Relaxed surfaces of HgSnAs2 (I-42d)

Miller indices refer to the conventional cell with roughly a = 6.2 Å, c = 12.2 Å. A slab's termination, or an adsorbate's site, needn't be the most stable one. Unless it was free, the lattice is the bulk crystal's, which may come from another functional.

A (102) slab (20 As, 10 Hg and 10 Sn atoms), relaxed in r2SCAN+rVV10:
40
Lattice="6.1204 0 0 0 17.1403 0 0 0 22.8712" pbc="T T F"
As 4.517 2.261 6.724
As 4.382 14.953 6.821
As 4.658 6.388 6.986
As 4.507 10.459 7.08
Hg 5.635 0.001 7.442
Hg 5.64 12.818 7.516
Sn 5.808 4.181 7.736
Sn 5.916 8.45 7.877
Hg 3.404 1.995 9.139
As 1.64 12.806 9.139
Sn 3.179 14.961 9.118
As 1.652 17.113 9.086
Hg 3.214 6.243 9.273
Sn 3.137 10.667 9.322
As 1.659 4.113 9.415
As 1.727 8.445 9.539
Hg 0.033 12.859 11.219
As 4.655 15.012 11.339
Sn 0.185 17.08 11.267
As 4.739 2.057 11.436
As 4.701 10.627 11.436
As 4.655 6.242 11.532
Sn 0.185 4.174 11.604
Hg 0.033 8.395 11.652
As 1.727 12.809 13.332
As 1.659 0.001 13.456
Sn 3.137 10.587 13.549
Hg 3.214 15.01 13.598
Hg 3.404 2.119 13.733
As 1.64 8.448 13.732
As 1.652 4.141 13.785
Sn 3.179 6.293 13.753
Sn 5.916 12.804 14.994
Sn 5.808 17.073 15.135
Hg 5.635 4.112 15.429
Hg 5.64 8.436 15.355
As 4.507 10.795 15.791
As 4.658 14.866 15.885
As 4.517 1.852 16.148
As 4.382 6.301 16.05
